Relaxed surfaces of CaIn2P2 (P63/mmc)

Miller indices refer to the conventional cell with roughly a = 4.0 Å, c = 17.4 Å. A slab's termination, or an adsorbate's site, needn't be the most stable one. Unless it was free, the lattice is the bulk crystal's, which may come from another functional.

A (10-10) slab with N added as an adsorbate (12 Ca, 24 In, 1 N and 24 P atoms), relaxed in r2SCAN with the first 48 atoms held:
61
Lattice="8.0968 0 0 0 17.4794 0 0 0 26.7068" pbc="T T F"
In 2.024 2.983 6.809
In 6.073 2.983 6.809
In 2.024 5.757 6.809
In 6.073 5.757 6.809
P 0 1.578 7.31
P 4.048 1.578 7.31
P 0 7.162 7.31
P 4.048 7.162 7.31
Ca 2.024 8.91 8.751
Ca 6.073 8.91 8.751
Ca 2.024 17.309 8.751
Ca 6.073 17.309 8.751
In 0 2.951 9.735
In 4.048 2.951 9.735
In 0 5.788 9.735
In 4.048 5.788 9.735
P 0 10.517 9.795
P 4.048 10.517 9.795
P 0 15.702 9.795
P 4.048 15.702 9.795
P 2.024 1.835 10.874
P 6.073 1.835 10.874
P 2.024 6.904 10.874
P 6.073 6.904 10.874
In 2.024 11.712 10.866
In 6.073 11.712 10.866
In 2.024 14.507 10.866
In 6.073 14.507 10.866
Ca 0 0 12.103
Ca 4.048 0 12.103
Ca 0 8.74 12.103
Ca 4.048 8.74 12.103
In 2.024 2.972 13.34
In 6.073 2.972 13.34
In 2.024 5.767 13.34
In 6.073 5.767 13.34
P 2.024 10.575 13.333
P 6.073 10.575 13.333
P 2.024 15.644 13.333
P 6.073 15.644 13.333
P 0 1.777 14.411
P 4.048 1.777 14.411
P 0 6.963 14.411
P 4.048 6.963 14.411
In 0 11.691 14.472
In 4.048 11.691 14.472
In 0 14.528 14.472
In 4.048 14.528 14.472
Ca 2.022 8.569 15.466
Ca 6.075 8.568 15.466
Ca 1.931 0.256 15.639
Ca 6.171 0.255 15.643
P 4.052 10.214 16.847
P 0.001 10.317 16.84
P 4.045 15.868 16.835
N 0.006 17.196 16.859
P 0 15.635 17.131
In 2.064 11.644 17.446
In 6.039 11.65 17.442
In 2.15 14.418 17.655
In 5.943 14.425 17.658

A (10-10) slab with N added as an adsorbate (12 Ca, 24 In, 1 N and 24 P atoms, net moment 1 μB), relaxed in r2SCAN with the first 48 atoms held:
61
Lattice="8.0968 0 0 0 17.4794 0 0 0 26.7068" pbc="T T F"
In 2.024 2.983 6.809
In 6.073 2.983 6.809
In 2.024 5.757 6.809
In 6.073 5.757 6.809
P 0 1.578 7.31
P 4.048 1.578 7.31
P 0 7.162 7.31
P 4.048 7.162 7.31
Ca 2.024 8.91 8.751
Ca 6.073 8.91 8.751
Ca 2.024 17.309 8.751
Ca 6.073 17.309 8.751
In 0 2.951 9.735
In 4.048 2.951 9.735
In 0 5.788 9.735
In 4.048 5.788 9.735
P 0 10.517 9.795
P 4.048 10.517 9.795
P 0 15.702 9.795
P 4.048 15.702 9.795
P 2.024 1.835 10.874
P 6.073 1.835 10.874
P 2.024 6.904 10.874
P 6.073 6.904 10.874
In 2.024 11.712 10.866
In 6.073 11.712 10.866
In 2.024 14.507 10.866
In 6.073 14.507 10.866
Ca 0 0 12.103
Ca 4.048 0 12.103
Ca 0 8.74 12.103
Ca 4.048 8.74 12.103
In 2.024 2.972 13.34
In 6.073 2.972 13.34
In 2.024 5.767 13.34
In 6.073 5.767 13.34
P 2.024 10.575 13.333
P 6.073 10.575 13.333
P 2.024 15.644 13.333
P 6.073 15.644 13.333
P 0 1.777 14.411
P 4.048 1.777 14.411
P 0 6.963 14.411
P 4.048 6.963 14.411
In 0 11.691 14.472
In 4.048 11.691 14.472
In 0 14.528 14.472
In 4.048 14.528 14.472
Ca 2.021 8.563 15.459
Ca 6.077 8.564 15.459
Ca 2.034 0.153 15.656
Ca 6.068 0.157 15.657
N 0.003 1.256 15.934
P 4.049 10.24 16.856
P 0.002 10.27 16.873
P 8.095 15.712 16.948
P 4.051 15.79 16.94
In 2.037 14.365 17.449
In 2.04 11.612 17.471
In 6.059 11.607 17.474
In 6.061 14.36 17.453

A (10-10) slab with N added as an adsorbate (12 Ca, 24 In, 1 N and 24 P atoms), relaxed in r2SCAN with the first 48 atoms held:
61
Lattice="8.0968 0 0 0 17.4794 0 0 0 26.7068" pbc="T T F"
In 2.024 2.983 6.809
In 6.073 2.983 6.809
In 2.024 5.757 6.809
In 6.073 5.757 6.809
P 0 1.578 7.31
P 4.048 1.578 7.31
P 0 7.162 7.31
P 4.048 7.162 7.31
Ca 2.024 8.91 8.751
Ca 6.073 8.91 8.751
Ca 2.024 17.309 8.751
Ca 6.073 17.309 8.751
In 0 2.951 9.735
In 4.048 2.951 9.735
In 0 5.788 9.735
In 4.048 5.788 9.735
P 0 10.517 9.795
P 4.048 10.517 9.795
P 0 15.702 9.795
P 4.048 15.702 9.795
P 2.024 1.835 10.874
P 6.073 1.835 10.874
P 2.024 6.904 10.874
P 6.073 6.904 10.874
In 2.024 11.712 10.866
In 6.073 11.712 10.866
In 2.024 14.507 10.866
In 6.073 14.507 10.866
Ca 0 0 12.103
Ca 4.048 0 12.103
Ca 0 8.74 12.103
Ca 4.048 8.74 12.103
In 2.024 2.972 13.34
In 6.073 2.972 13.34
In 2.024 5.767 13.34
In 6.073 5.767 13.34
P 2.024 10.575 13.333
P 6.073 10.575 13.333
P 2.024 15.644 13.333
P 6.073 15.644 13.333
P 0 1.777 14.411
P 4.048 1.777 14.411
P 0 6.963 14.411
P 4.048 6.963 14.411
In 0 11.691 14.472
In 4.048 11.691 14.472
In 0 14.528 14.472
In 4.048 14.528 14.472
Ca 6.069 0.15 15.472
Ca 2.025 0.161 15.473
Ca 6.088 8.52 15.457
Ca 2.089 8.617 15.627
P 4.479 10.485 16.763
P 7.95 10.153 16.933
P 0.05 15.894 16.861
P 4.007 15.913 16.86
N 1.384 9.957 17.43
In 2.023 14.418 17.453
In 6.062 14.64 17.55
In 6.387 11.923 17.559
In 2.538 11.639 17.735

A (10-10) slab with N added as an adsorbate (12 Ca, 24 In, 1 N and 24 P atoms), relaxed in r2SCAN with the first 48 atoms held:
61
Lattice="8.0968 0 0 0 17.4794 0 0 0 26.7068" pbc="T T F"
In 2.024 2.983 6.809
In 6.073 2.983 6.809
In 2.024 5.757 6.809
In 6.073 5.757 6.809
P 0 1.578 7.31
P 4.048 1.578 7.31
P 0 7.162 7.31
P 4.048 7.162 7.31
Ca 2.024 8.91 8.751
Ca 6.073 8.91 8.751
Ca 2.024 17.309 8.751
Ca 6.073 17.309 8.751
In 0 2.951 9.735
In 4.048 2.951 9.735
In 0 5.788 9.735
In 4.048 5.788 9.735
P 0 10.517 9.795
P 4.048 10.517 9.795
P 0 15.702 9.795
P 4.048 15.702 9.795
P 2.024 1.835 10.874
P 6.073 1.835 10.874
P 2.024 6.904 10.874
P 6.073 6.904 10.874
In 2.024 11.712 10.866
In 6.073 11.712 10.866
In 2.024 14.507 10.866
In 6.073 14.507 10.866
Ca 0 0 12.103
Ca 4.048 0 12.103
Ca 0 8.74 12.103
Ca 4.048 8.74 12.103
In 2.024 2.972 13.34
In 6.073 2.972 13.34
In 2.024 5.767 13.34
In 6.073 5.767 13.34
P 2.024 10.575 13.333
P 6.073 10.575 13.333
P 2.024 15.644 13.333
P 6.073 15.644 13.333
P 0 1.777 14.411
P 4.048 1.777 14.411
P 0 6.963 14.411
P 4.048 6.963 14.411
In 0 11.691 14.472
In 4.048 11.691 14.472
In 0 14.528 14.472
In 4.048 14.528 14.472
Ca 2.026 0.142 15.484
Ca 6.071 0.143 15.484
Ca 2.074 8.585 15.497
Ca 6.022 8.585 15.497
P -0.001 10.158 16.682
P 0 15.892 16.838
P 4.049 15.859 16.867
P 4.047 10.452 16.96
In 2.008 14.438 17.366
In 6.09 14.435 17.363
In 1.932 11.678 17.839
In 6.166 11.674 17.836
N 0.002 10.794 18.307

A (10-10) slab with N added as an adsorbate (12 Ca, 24 In, 1 N and 24 P atoms), relaxed in r2SCAN with the first 48 atoms held:
61
Lattice="8.0968 0 0 0 17.4794 0 0 0 26.7068" pbc="T T F"
In 2.024 2.983 6.809
In 6.073 2.983 6.809
In 2.024 5.757 6.809
In 6.073 5.757 6.809
P 0 1.578 7.31
P 4.048 1.578 7.31
P 0 7.162 7.31
P 4.048 7.162 7.31
Ca 2.024 8.91 8.751
Ca 6.073 8.91 8.751
Ca 2.024 17.309 8.751
Ca 6.073 17.309 8.751
In 0 2.951 9.735
In 4.048 2.951 9.735
In 0 5.788 9.735
In 4.048 5.788 9.735
P 0 10.517 9.795
P 4.048 10.517 9.795
P 0 15.702 9.795
P 4.048 15.702 9.795
P 2.024 1.835 10.874
P 6.073 1.835 10.874
P 2.024 6.904 10.874
P 6.073 6.904 10.874
In 2.024 11.712 10.866
In 6.073 11.712 10.866
In 2.024 14.507 10.866
In 6.073 14.507 10.866
Ca 0 0 12.103
Ca 4.048 0 12.103
Ca 0 8.74 12.103
Ca 4.048 8.74 12.103
In 2.024 2.972 13.34
In 6.073 2.972 13.34
In 2.024 5.767 13.34
In 6.073 5.767 13.34
P 2.024 10.575 13.333
P 6.073 10.575 13.333
P 2.024 15.644 13.333
P 6.073 15.644 13.333
P 0 1.777 14.411
P 4.048 1.777 14.411
P 0 6.963 14.411
P 4.048 6.963 14.411
In 0 11.691 14.472
In 4.048 11.691 14.472
In 0 14.528 14.472
In 4.048 14.528 14.472
Ca 2.014 0.132 15.487
Ca 6.078 0.155 15.501
Ca 2.02 8.609 15.488
Ca 6.081 8.585 15.5
P 4.072 10.246 16.792
P 8.074 10.383 16.843
P 8.059 15.824 16.844
P 4.059 15.982 16.787
In 5.988 11.712 17.482
In 5.964 14.503 17.477
In 2.043 11.504 17.762
In 2.039 14.712 17.755
N 2.732 13.11 18.734

A (10-10) slab (12 Ca, 24 In and 24 P atoms), relaxed in r2SCAN with the first 48 atoms held:
60
Lattice="8.0968 0 0 0 17.4794 0 0 0 26.7068" pbc="T T F"
In 2.024 2.983 6.809
In 6.073 2.983 6.809
In 2.024 5.757 6.809
In 6.073 5.757 6.809
P 0 1.578 7.31
P 4.048 1.578 7.31
P 0 7.162 7.31
P 4.048 7.162 7.31
Ca 2.024 8.91 8.751
Ca 6.073 8.91 8.751
Ca 2.024 17.309 8.751
Ca 6.073 17.309 8.751
In 0 2.951 9.735
In 4.048 2.951 9.735
In 0 5.788 9.735
In 4.048 5.788 9.735
P 0 10.517 9.795
P 4.048 10.517 9.795
P 0 15.702 9.795
P 4.048 15.702 9.795
P 2.024 1.835 10.874
P 6.073 1.835 10.874
P 2.024 6.904 10.874
P 6.073 6.904 10.874
In 2.024 11.712 10.866
In 6.073 11.712 10.866
In 2.024 14.507 10.866
In 6.073 14.507 10.866
Ca 0 0 12.103
Ca 4.048 0 12.103
Ca 0 8.74 12.103
Ca 4.048 8.74 12.103
In 2.024 2.972 13.34
In 6.073 2.972 13.34
In 2.024 5.767 13.34
In 6.073 5.767 13.34
P 2.024 10.575 13.333
P 6.073 10.575 13.333
P 2.024 15.644 13.333
P 6.073 15.644 13.333
P 0 1.777 14.411
P 4.048 1.777 14.411
P 0 6.963 14.411
P 4.048 6.963 14.411
In 0 11.691 14.472
In 4.048 11.691 14.472
In 0 14.528 14.472
In 4.048 14.528 14.472
Ca 2.024 0.171 15.45
Ca 6.073 0.171 15.45
Ca 2.023 8.563 15.454
Ca 6.074 8.563 15.454
P 4.048 10.311 16.894
P 8.096 10.315 16.889
P 0 15.899 16.901
P 4.048 15.896 16.893
In 2.025 11.714 17.405
In 6.07 11.715 17.404
In 2.023 14.491 17.399
In 6.073 14.492 17.4
